Relaxed structures: C2/c ZnSiO3(100) on P312 SrGeTeO6(11-20)

1 cell of ZnSiO3(100) on 1 of SrGeTeO6(11-20), with [001] along [0001]; the film is strained by +2.1% and −3.6% in the plane and +1.0% along its normal. The learned potential PET-MAD placed the film on the substrate, for up to three pairs of terminations. DFT then relaxed up to 6 Å on each side of the interface, with the rest of the substrate held and the rest of the film rigid, and the same atoms of each slab alone.

The interface (8 Ge, 96 O, 16 Si, 8 Sr, 8 Te and 16 Zn atoms), relaxed in r2SCAN+rVV10:
152
Lattice="5.3973 0 0 0 8.7767 0 0 0 51.2" pbc="T T F"
O 3.788 6.067 6.517
O 3.788 2.665 6.604
O 4.374 8.753 7.357
Ge 3.187 1.461 7.62
Sr 5.305 4.234 7.58
O 1.926 0.047 7.657
Te 3.145 7.31 7.668
O 1.681 2.544 8.503
O 1.727 6.219 8.493
O 3.883 1.658 9.321
O 3.917 7.04 9.378
O 3.716 4.399 9.493
Sr 0.233 0.004 9.838
Te 2.647 2.912 10.132
Ge 2.661 5.836 10.152
O 1.507 4.414 10.628
O 1.593 1.637 11.126
O 1.619 7.112 11.062
O 3.696 5.949 11.737
O 3.685 2.79 11.761
O 3.773 0.013 12.073
Ge 2.699 1.463 12.678
Sr 0 4.388 12.678
Te 2.699 7.314 12.678
O 1.624 0.013 13.283
O 1.624 2.712 13.632
O 1.624 6.052 13.654
O 3.773 1.664 14.236
O 3.773 7.1 14.259
O 3.773 4.401 14.607
Sr 0 0 15.212
Te 2.699 2.926 15.212
Ge 2.699 5.851 15.212
O 1.624 4.401 15.817
O 1.624 1.664 16.188
O 1.624 7.1 16.165
O 3.773 2.712 16.792
O 3.773 6.052 16.77
O 3.773 0.013 17.141
Ge 2.699 1.463 17.746
Sr 0 4.388 17.746
Te 2.699 7.314 17.746
O 1.624 0.013 18.351
O 1.624 2.712 18.699
O 1.624 6.052 18.721
O 3.773 1.664 19.304
O 3.773 7.1 19.326
O 3.773 4.401 19.674
Sr 0 0 20.279
Te 2.699 2.926 20.279
Ge 2.699 5.851 20.279
O 1.624 4.401 20.884
O 1.639 1.635 21.248
O 1.685 7.173 21.166
O 3.836 6.119 21.76
O 3.756 2.716 21.918
O 3.825 0.103 22.309
Te 2.745 7.36 22.756
Ge 2.637 1.485 22.865
Sr 5.29 4.424 22.858
O 1.602 8.761 23.428
O 1.681 5.949 23.516
O 1.612 2.814 23.646
O 3.843 6.906 24.311
O 3.452 1.569 24.711
Ge 2.499 5.817 25.134
O 3.639 4.322 25.178
Te 2.258 2.867 25.469
O 1.234 4.495 25.68
Sr 5.226 8.527 25.726
O 1.79 7.087 26.04
O 0.741 2.018 26.117
Zn 5.013 3.562 26.864
O 3.15 2.817 27.279
Zn 1.322 6.167 27.7
O 4.63 1.076 28.224
O 3.137 5.887 28.201
O 0.172 7.556 28.233
O 0.388 4.501 28.299
O 1.88 0.785 28.359
Si 3.175 1.709 28.596
Si 0.452 0.184 28.898
Si 3.139 6.096 29.77
Si 0.406 4.587 29.912
O 3.281 2.212 30.11
O 1.744 5.421 30.369
O 3.21 7.581 30.443
O 0.421 0.234 30.523
O 4.486 5.405 30.452
O 0.559 3.159 30.611
Zn 4.846 1.821 31.562
Zn 2.189 2.976 31.588
Zn 4.827 7.519 31.557
Zn 2.093 8.669 31.706
O 3.851 0.114 32.722
O 1.202 1.587 32.731
O 3.749 3.063 32.727
O 0.998 7.378 32.719
O 0.142 4.991 32.928
O 2.841 5.466 32.928
Si 4.064 4.484 33.424
Si 1.365 5.974 33.422
Si 3.889 0.095 34.361
Si 1.19 1.585 34.36
O 2.412 0.601 34.855
O 5.11 1.079 34.856
O 1.385 5.988 35.049
O 1.503 2.993 35.075
O 4.084 4.468 35.051
O 4.202 7.463 35.072
Zn 3.084 3.129 36.183
Zn 0.387 4.303 36.181
Zn 3.085 6.154 36.182
Zn 0.388 7.327 36.18
O 4.668 2.993 37.289
O 2.087 4.471 37.313
O 4.786 5.988 37.312
O 1.97 7.465 37.288
O 3.759 0.603 37.507
O 1.06 1.078 37.508
Si 2.283 0.095 38.003
Si 4.981 1.586 38.002
Si 2.108 4.484 38.94
Si 4.807 5.973 38.94
O 0.631 4.99 39.435
O 3.33 5.467 39.436
O 2.303 0.08 39.63
O 5.002 1.6 39.629
O 2.421 3.075 39.652
O 5.119 7.381 39.654
Zn 1.288 1.796 40.766
Zn 3.985 2.946 40.765
Zn 1.256 7.565 40.803
Zn 3.985 8.724 40.751
O 0.171 3.081 41.81
O 0.211 0.097 41.95
O 2.969 1.591 41.9
O 2.858 7.372 41.881
O 2.043 4.907 42.015
O 4.751 5.478 41.986
Si 3.264 5.91 42.465
Si 0.522 4.458 42.586
Si 2.927 1.667 43.531
Si 0.229 0.152 43.587
O 3.993 0.419 44.038
O 1.397 1.263 43.988
O 3.288 5.994 44.101
O 0.583 4.444 44.168
O 3.448 2.955 44.256
O 0.724 7.624 44.35
Zn 2.593 7.727 44.346
Zn 2.358 4.371 44.659

The strained slab of C2/c ZnSiO3(100) alone (48 O, 16 Si and 16 Zn atoms), relaxed in r2SCAN+rVV10:
80
Lattice="5.3973 0 0 0 8.7767 0 0 0 30.24" pbc="T T F"
Zn 3.922 4.232 6.684
Zn 1.223 6.239 6.684
O 2.722 2.962 7.059
O 0.335 4.517 7.075
O 3.034 5.954 7.074
O 0.023 7.509 7.06
O 1.905 0.537 7.245
O 4.604 1.157 7.245
Si 0.392 0.141 7.722
Si 3.09 1.553 7.722
Si 0.389 4.461 8.72
Si 3.087 6.01 8.72
O 4.296 5.003 9.18
O 1.597 5.468 9.18
O 0.446 0.133 9.371
O 3.144 1.561 9.371
O 0.629 3.065 9.439
O 3.327 7.405 9.438
Zn 4.864 1.744 10.481
Zn 2.197 2.891 10.539
Zn 4.896 7.58 10.538
Zn 2.166 8.726 10.481
O 3.769 3.076 11.618
O 1.07 7.393 11.617
O 3.858 0.1 11.651
O 1.159 1.593 11.65
O 0.138 4.997 11.841
O 2.836 5.472 11.842
Si 4.059 4.489 12.338
Si 1.36 5.98 12.336
Si 3.884 0.101 13.275
Si 1.185 1.591 13.274
O 2.407 0.607 13.769
O 5.105 1.085 13.77
O 1.498 2.998 13.989
O 4.079 4.474 13.965
O 1.381 5.994 13.963
O 4.197 7.469 13.986
Zn 3.08 3.135 15.097
Zn 0.382 4.309 15.095
Zn 3.08 6.16 15.096
Zn 0.383 7.333 15.094
O 4.663 2.999 16.203
O 2.082 4.476 16.227
O 4.782 5.994 16.226
O 1.965 7.47 16.202
O 3.755 0.608 16.421
O 1.056 1.083 16.422
Si 2.278 0.101 16.917
Si 4.977 1.591 16.916
Si 2.103 4.489 17.854
Si 4.802 5.979 17.853
O 0.626 4.995 18.349
O 3.325 5.473 18.35
O 2.299 0.086 18.544
O 4.998 1.605 18.542
O 2.417 3.08 18.566
O 5.115 7.387 18.568
Zn 1.284 1.802 19.68
Zn 3.98 2.951 19.679
Zn 1.252 7.57 19.717
Zn 3.98 8.73 19.665
O 0.166 3.087 20.723
O 2.965 1.597 20.814
O 2.854 7.378 20.795
O 0.206 0.103 20.864
O 2.038 4.912 20.928
O 4.746 5.483 20.899
Si 3.259 5.916 21.378
Si 0.517 4.464 21.5
Si 2.923 1.672 22.445
Si 0.224 0.157 22.5
O 1.392 1.268 22.901
O 3.989 0.425 22.952
O 3.283 6 23.015
O 0.578 4.45 23.082
O 3.444 2.961 23.17
O 0.719 7.63 23.264
Zn 2.589 7.733 23.26
Zn 2.353 4.377 23.573
